Relaxed surfaces of GeBr2 (Pnma)

Miller indices refer to the conventional cell with roughly a = 6.8 Å, b = 4.0 Å, c = 13.6 Å. A slab's termination, or an adsorbate's site, needn't be the most stable one. Unless it was free, the lattice is the bulk crystal's, which may come from another functional.

A (001) slab (8 Br and 4 Ge atoms), relaxed in r2SCAN+rVV10:
12
Lattice="4.1783 0 0 0 6.856 0 0 0 25.4644" pbc="T T F"
Br 1.045 4.822 6.949
Br 3.134 1.047 7.968
Ge 1.045 4.047 9.119
Ge 3.134 2.805 9.448
Br 1.045 5.775 10.639
Br 3.134 2.072 11.633
Br 3.134 5.5 13.832
Br 1.045 2.347 14.825
Ge 3.134 6.233 16.017
Ge 1.045 0.619 16.345
Br 3.134 4.475 17.496
Br 1.045 1.394 18.515

A (101) slab (16 Br and 8 Ge atoms), relaxed in r2SCAN+rVV10:
24
Lattice="4.1783 0 0 0 15.3513 0 0 0 25.4633" pbc="T T F"
Br 3.134 4.723 6.925
Br 3.134 13.775 7.373
Br 3.134 10.063 8.098
Ge 3.134 12.172 9.021
Ge 3.134 4.193 9.164
Br 3.134 1.91 9.441
Br 1.045 7.336 9.851
Ge 1.045 5.049 10.126
Ge 1.045 12.417 10.285
Br 1.045 14.532 11.188
Br 1.045 10.8 11.925
Br 1.045 4.479 12.355
Br 3.134 7.81 13.108
Br 3.134 1.489 13.538
Br 3.134 13.108 14.275
Ge 3.134 15.223 15.179
Ge 3.134 7.241 15.338
Br 3.134 4.954 15.613
Br 1.045 10.379 16.022
Ge 1.045 8.096 16.3
Ge 1.045 0.118 16.442
Br 1.045 2.226 17.365
Br 1.045 13.866 18.09
Br 1.045 7.566 18.539

A (102) slab (24 Br and 12 Ge atoms), relaxed in r2SCAN+rVV10 with the first 21 atoms held:
36
Lattice="4.1783 0 0 0 19.4081 0 0 0 31.2776" pbc="T T F"
Ge 3.134 11.565 11.685
Br 3.134 5.535 11.802
Br 1.045 18.717 12.213
Ge 1.045 12.687 12.329
Br 3.134 9.494 12.694
Br 3.134 2.229 13.694
Ge 3.134 4.523 13.872
Br 3.134 16.235 14.243
Br 1.045 12.861 14.624
Ge 1.045 5.165 14.995
Br 1.045 7.459 15.173
Br 1.045 0.194 16.172
Ge 3.134 16.409 16.537
Br 3.134 10.379 16.654
Br 1.045 4.152 17.065
Ge 1.045 17.53 17.181
Br 3.134 14.337 17.546
Br 3.134 7.072 18.546
Ge 3.134 9.367 18.724
Br 3.134 1.67 19.095
Br 1.045 17.705 19.476
Br 3.134 0.617 6.929
Br 3.134 16.768 8.834
Ge 3.134 19.063 9.017
Br 3.134 11.341 9.396
Ge 1.045 0.304 10.133
Br 1.045 2.596 10.303
Br 1.045 14.765 11.338
Ge 1.045 9.997 19.848
Br 1.045 12.288 20.077
Br 1.045 5.035 21.008
Ge 3.134 1.85 21.39
Br 1.045 8.972 21.907
Ge 1.045 2.973 22.025
Br 3.134 19.185 22.395
Br 1.045 3.212 24.312

A (100) slab (16 Br and 8 Ge atoms), relaxed in r2SCAN+rVV10:
24
Lattice="4.1783 0 0 0 13.7353 0 0 0 28.9258" pbc="T T F"
Br 3.134 12.429 7
Br 3.134 2.337 8.012
Ge 3.134 0.164 8.768
Ge 1.045 13.563 10.012
Br 3.134 8.175 10.265
Br 1.045 11.393 10.78
Br 3.134 4.528 11.279
Br 1.045 1.332 11.753
Ge 3.134 6.699 12.032
Ge 1.045 7.041 13.275
Br 3.134 12.405 13.91
Br 1.045 9.215 14.039
Br 3.134 2.347 14.886
Br 1.045 5.537 15.016
Ge 3.134 0.173 15.651
Ge 1.045 13.566 16.893
Br 3.134 8.199 17.173
Br 1.045 11.395 17.647
Br 3.134 4.525 18.145
Br 1.045 1.307 18.661
Ge 3.134 6.695 18.914
Ge 1.045 7.032 20.158
Br 1.045 9.204 20.914
Br 1.045 5.561 21.926

A (201) slab (32 Br and 16 Ge atoms), relaxed in r2SCAN+rVV10 with the first 27 atoms held:
48
Lattice="4.1783 0 0 0 28.3131 0 0 0 30.1416" pbc="T T F"
Br 3.134 23.195 11.296
Br 1.045 10.104 11.356
Ge 3.134 15 11.608
Ge 1.045 14.973 12.901
Br 1.045 6.779 13.214
Br 3.134 19.869 13.154
Ge 3.134 22.164 13.353
Br 3.134 28.111 13.602
Br 3.134 3.606 13.679
Br 1.045 13.041 14.156
Br 1.045 16.849 14.233
Ge 1.045 22.795 14.482
Br 3.134 9.868 14.622
Br 1.045 25.091 14.682
Ge 3.134 1.673 14.934
Ge 1.045 1.647 16.227
Br 3.134 6.542 16.48
Br 1.045 21.765 16.54
Ge 3.134 8.838 16.679
Br 3.134 14.784 16.928
Br 3.134 18.593 17.005
Br 1.045 28.027 17.482
Br 1.045 3.523 17.559
Ge 1.045 9.469 17.808
Br 3.134 24.855 17.948
Br 1.045 11.765 18.008
Ge 3.134 16.66 18.26
Br 3.134 26.476 6.944
Br 3.134 1.94 7.034
Br 3.134 8.188 7.959
Ge 3.134 0.021 8.3
Ge 1.045 28.31 9.586
Br 3.134 4.896 9.804
Ge 3.134 7.185 10.03
Br 3.134 13.141 10.253
Br 3.134 16.921 10.344
Br 1.045 1.871 10.917
Br 1.045 26.386 10.852
Ge 1.045 7.809 11.155
Ge 1.045 16.623 19.546
Br 3.134 21.533 19.789
Br 1.045 8.466 19.879
Ge 3.134 23.825 20.003
Br 1.045 14.704 20.812
Br 1.045 18.483 20.902
Ge 1.045 24.452 21.125
Br 1.045 26.741 21.34
Br 1.045 23.449 23.195
